Relaxed structures: P63mc PbI2(0001) [4H polytype] on P6322 BaAl2O4(0001)

4 cells of PbI2(0001) on 3 of BaAl2O4(0001), with [2-1-10] along [1-100]; the film is strained by −1.8% and −1.8% in the plane and +1.9% along its normal. The learned potential PET-MAD placed the film on the substrate, for up to three pairs of terminations. DFT then relaxed up to 6 Å on each side of the interface, with the rest of the substrate held and the rest of the film rigid, and the same atoms of each slab alone.

The interface (30 Al, 15 Ba, 32 I, 60 O and 16 Pb atoms), relaxed in r2SCAN+rVV10:
153
Lattice="0 8.9779 0 -7.7751 -4.489 0 0 0 64" pbc="T T F"
Al -5.19 -2.994 7.682
Al -2.599 1.495 7.682
Al -0.007 5.984 7.682
O -6.856 -2.897 7.892
O -4.275 -1.601 7.912
O -7.033 0.004 7.9
O -1.85 0.004 7.9
O -4.264 1.592 7.892
O -6.867 2.888 7.912
O -1.684 2.888 7.912
O -4.442 4.493 7.9
O -1.673 6.081 7.892
Al -2.597 -1.498 8.332
Al -5.188 2.991 8.332
Al -0.005 2.991 8.332
O -7.771 -1.499 10.082
Ba -5.188 -0.001 10.066
Ba -0.004 -0.001 10.066
O -5.179 2.99 10.082
Ba -2.596 4.488 10.066
O -2.587 7.479 10.082
Al -2.592 -1.496 11.821
Al -5.183 2.993 11.821
Al 0 2.993 11.821
O -6.095 -1.579 12.298
O -3.361 0 12.298
O -6.095 1.579 12.298
O -0.911 1.579 12.298
O -3.503 2.91 12.298
O -5.952 4.489 12.298
O -0.769 4.489 12.298
O -3.503 6.068 12.298
O -0.911 7.399 12.298
Al -5.183 -2.993 12.775
Al -2.592 1.496 12.775
Al 0 5.985 12.775
O -5.183 -2.993 14.515
Ba -5.183 0 14.515
Ba 0 0 14.515
O -2.592 1.496 14.515
Ba -2.592 4.489 14.515
O 0 5.985 14.515
Al -5.183 -2.993 16.254
Al -2.592 1.496 16.254
Al 0 5.985 16.254
O -6.864 -2.91 16.731
O -4.272 -1.579 16.731
O -7.006 0 16.731
O -1.823 0 16.731
O -4.272 1.579 16.731
O -6.864 2.91 16.731
O -1.68 2.91 16.731
O -4.415 4.489 16.731
O -1.68 6.068 16.731
Al -2.592 -1.496 17.209
Al -5.183 2.993 17.209
Al 0 2.993 17.209
O -2.592 -1.496 18.948
Ba -5.183 0 18.948
Ba 0 0 18.948
O -5.183 2.993 18.948
O 0 2.993 18.948
Ba -2.592 4.489 18.948
Al -2.592 -1.496 20.687
Al -5.183 2.993 20.687
Al 0 2.993 20.687
O -6.095 -1.579 21.165
O -3.361 0 21.165
O -6.095 1.579 21.165
O -0.911 1.579 21.165
O -3.503 2.91 21.165
O -5.952 4.489 21.165
O -0.769 4.489 21.165
O -3.503 6.068 21.165
O -0.911 7.399 21.165
Al -5.183 -2.993 21.642
Al -2.592 1.496 21.642
Al 0 5.985 21.642
O -5.184 5.981 23.35
Ba -5.19 0.006 23.381
O -2.59 1.494 23.42
Ba -2.584 4.493 23.383
O 0 5.987 23.388
Ba 0 8.971 23.381
Al -5.183 -2.992 25.064
Al 0.001 5.987 25.136
Al -2.591 1.496 25.189
O -6.88 -2.909 25.492
O -4.262 -1.56 25.485
O -4.404 4.477 25.496
O -7.019 -0.009 25.611
O -6.848 2.906 25.612
O -1.681 6.084 25.615
O -1.828 0.003 25.721
O -4.268 1.583 25.712
O -1.68 2.906 25.714
Al -7.753 -1.513 26.166
Al -2.62 -1.508 26.168
Al -5.178 3.023 26.168
Ba -5.183 -0.23 27.646
Ba -7.572 -4.371 27.651
Ba -2.792 4.603 27.656
O -7.439 -1.673 27.875
O -5.197 3.37 27.877
O -2.923 7.273 27.874
I -5.154 5.907 30.824
I -5.16 1.495 30.918
I -1.2 3.627 30.899
I -1.323 8.093 30.905
Pb -7.73 -3.164 32.805
Pb -3.936 -0.804 32.804
Pb -3.785 3.718 32.807
Pb -7.747 1.408 32.866
I -6.473 -0.865 34.749
I -2.561 1.414 34.706
I -6.416 3.645 34.748
I -2.57 5.942 34.753
I -5.153 1.415 38.072
I -1.265 3.659 38.072
I -5.153 5.903 38.072
I -1.265 8.148 38.072
Pb -6.449 -0.827 39.997
Pb -2.561 1.417 39.997
Pb -6.449 3.662 39.997
Pb -2.561 5.906 39.997
I -7.745 -3.07 41.922
I -3.857 -0.825 41.922
I -7.745 1.419 41.922
I -3.857 3.664 41.922
I -5.151 1.411 45.262
I -1.264 3.655 45.262
I -5.151 5.9 45.262
I -1.264 8.144 45.262
Pb -7.74 -3.074 47.191
Pb -3.852 -0.829 47.191
Pb -7.74 1.415 47.191
Pb -3.852 3.659 47.191
I -6.441 -0.828 49.12
I -2.553 1.417 49.12
I -6.441 3.661 49.12
I -2.553 5.905 49.12
I -5.134 1.42 52.45
I -1.246 3.664 52.45
I -5.134 5.909 52.45
I -1.246 8.153 52.45
Pb -6.437 -0.829 54.373
Pb -2.55 1.416 54.373
Pb -6.437 3.66 54.373
Pb -2.55 5.905 54.373
I -7.742 -3.077 56.302
I -3.855 -0.833 56.302
I -7.742 1.412 56.302
I -3.855 3.656 56.302

The strained slab of P63mc PbI2(0001) [4H polytype] alone (32 I and 16 Pb atoms), relaxed in r2SCAN+rVV10:
48
Lattice="0 8.9779 0 -7.7751 -4.489 0 0 0 40.32" pbc="T T F"
I -5.156 1.404 7.443
I -1.269 3.648 7.443
I -5.156 5.893 7.443
I -1.269 8.137 7.443
Pb -7.748 -3.085 9.373
Pb -3.86 -0.84 9.373
Pb -7.748 1.404 9.373
Pb -3.86 3.649 9.373
I -6.455 -0.841 11.299
I -2.568 1.403 11.299
I -6.455 3.648 11.299
I -2.568 5.892 11.299
I -5.159 1.405 14.646
I -1.271 3.65 14.646
I -5.159 5.894 14.646
I -1.271 8.139 14.646
Pb -6.455 -0.836 16.571
Pb -2.567 1.408 16.571
Pb -6.455 3.653 16.571
Pb -2.567 5.897 16.571
I -7.751 -3.079 18.497
I -3.864 -0.835 18.497
I -7.751 1.41 18.497
I -3.864 3.655 18.497
I -5.158 1.402 21.837
I -1.27 3.646 21.837
I -5.158 5.891 21.837
I -1.27 8.135 21.837
Pb -7.746 -3.083 23.765
Pb -3.859 -0.839 23.765
Pb -7.746 1.406 23.765
Pb -3.859 3.65 23.765
I -6.447 -0.837 25.694
I -2.56 1.407 25.694
I -6.447 3.652 25.694
I -2.56 5.896 25.694
I -5.14 1.411 29.024
I -1.253 3.655 29.024
I -5.14 5.899 29.024
I -1.253 8.144 29.024
Pb -6.444 -0.838 30.947
Pb -2.556 1.406 30.947
Pb -6.444 3.651 30.947
Pb -2.556 5.895 30.947
I -7.748 -3.086 32.877
I -3.861 -0.842 32.877
I -7.748 1.403 32.877
I -3.861 3.647 32.877

The interface (30 Al, 15 Ba, 32 I, 60 O and 16 Pb atoms), relaxed in r2SCAN+rVV10:
153
Lattice="0 8.9779 0 -7.7751 -4.489 0 0 0 64" pbc="T T F"
O -7.767 1.495 7.745
O -2.584 1.495 7.745
O -5.176 5.984 7.745
Ba -5.188 -0.001 8.004
Ba -0.005 -0.001 8.004
Ba -2.596 4.488 8.004
Al -5.183 -2.992 9.474
Al -2.592 1.497 9.474
Al 0 5.986 9.474
O -6.861 -2.911 10.05
O -4.279 -1.579 10.056
O -7.008 0.008 10.06
O -1.825 0.008 10.06
O -4.269 1.578 10.05
O -6.871 2.909 10.056
O -1.687 2.909 10.056
O -4.417 4.497 10.06
O -1.677 6.066 10.05
Al -2.593 -1.496 10.534
Al -5.184 2.993 10.534
Al -0.001 2.993 10.534
Ba -5.184 0.001 12.274
Ba -0.001 0.001 12.274
O -5.183 2.989 12.275
O 0 2.989 12.275
Ba -2.592 4.49 12.274
O -2.591 7.478 12.275
Al -2.592 -1.496 14.015
Al -5.183 2.993 14.015
Al 0 2.993 14.015
O -6.095 -1.579 14.493
O -3.361 0 14.493
O -6.095 1.579 14.493
O -0.911 1.579 14.493
O -3.503 2.91 14.493
O -5.952 4.489 14.493
O -0.769 4.489 14.493
O -3.503 6.068 14.493
O -0.911 7.399 14.493
Al -5.183 -2.993 14.97
Al -2.592 1.496 14.97
Al 0 5.985 14.97
O -5.183 -2.993 16.709
Ba -5.183 0 16.709
Ba 0 0 16.709
O -2.592 1.496 16.709
Ba -2.592 4.489 16.709
O 0 5.985 16.709
Al -5.183 -2.993 18.449
Al -2.592 1.496 18.449
Al 0 5.985 18.449
O -6.864 -2.91 18.926
O -4.272 -1.579 18.926
O -7.006 0 18.926
O -1.823 0 18.926
O -4.272 1.579 18.926
O -6.864 2.91 18.926
O -1.68 2.91 18.926
O -4.415 4.489 18.926
O -1.68 6.068 18.926
Al -2.592 -1.496 19.404
Al -5.183 2.993 19.404
Al 0 2.993 19.404
O -2.592 -1.496 21.143
Ba -5.183 0 21.143
Ba 0 0 21.143
O -5.183 2.993 21.143
O 0 2.993 21.143
Ba -2.592 4.489 21.143
Al -2.592 -1.496 22.882
Al -5.183 2.993 22.882
Al 0 2.993 22.882
O -6.095 -1.579 23.359
O -3.361 0 23.359
O -6.095 1.579 23.359
O -0.911 1.579 23.359
O -3.503 2.91 23.359
O -5.952 4.489 23.359
O -0.769 4.489 23.359
O -3.503 6.068 23.359
O -0.911 7.399 23.359
Al -2.594 1.504 23.84
Al -5.176 5.983 23.84
Al -0.005 5.979 23.84
Ba -5.192 -0.001 25.619
Ba -0.006 -0.001 25.553
O -2.605 1.61 25.577
Ba -2.596 4.488 25.568
O -5.08 5.944 25.577
O -0.075 5.908 25.577
Al -2.591 1.516 27.322
Al -5.18 5.966 27.322
Al -0.029 5.982 27.323
O -6.888 -2.868 27.595
O -1.862 -0.034 27.6
O -6.835 2.904 27.61
O -4.285 -1.602 27.8
O -7.04 0.014 27.816
O -4.263 1.591 27.789
O -1.678 6.099 27.848
O -1.671 2.875 27.879
O -4.465 4.487 27.875
Al -7.771 -1.493 28.015
Al -2.615 -1.487 28.009
Al -5.2 2.976 28.018
I -2.542 4.475 30.85
I -6.474 -2.192 30.883
I -2.582 -0.094 30.889
I -6.341 2.232 30.885
Pb -5.132 -0.018 32.841
Pb -1.265 2.26 32.789
Pb -5.095 4.478 32.789
Pb -1.26 6.678 32.792
I -7.745 -0.066 34.734
I -3.865 2.268 34.731
I -7.724 4.471 34.688
I -3.785 6.72 34.733
I -6.42 -2.26 38.057
I -2.533 -0.015 38.057
I -6.42 2.229 38.057
I -2.533 4.474 38.057
Pb -7.716 -0.012 39.982
Pb -3.829 2.232 39.982
Pb -7.716 4.477 39.982
Pb -3.829 6.721 39.982
I -5.125 -0.01 41.908
I -1.237 2.234 41.908
I -5.125 4.479 41.908
I -1.237 6.723 41.908
I -6.419 -2.263 45.248
I -2.531 -0.019 45.248
I -6.419 2.226 45.248
I -2.531 4.47 45.248
Pb -5.12 -0.015 47.176
Pb -1.232 2.23 47.176
Pb -5.12 4.474 47.176
Pb -1.232 6.719 47.176
I -7.709 -0.013 49.105
I -3.821 2.232 49.105
I -7.709 4.476 49.105
I -3.821 6.72 49.105
I -6.402 -2.254 52.435
I -2.514 -0.01 52.435
I -6.402 2.235 52.435
I -2.514 4.479 52.435
Pb -7.705 -0.014 54.358
Pb -3.817 2.231 54.358
Pb -7.705 4.475 54.358
Pb -3.817 6.72 54.358
I -5.122 -0.018 56.288
I -1.235 2.227 56.288
I -5.122 4.471 56.288
I -1.235 6.716 56.288
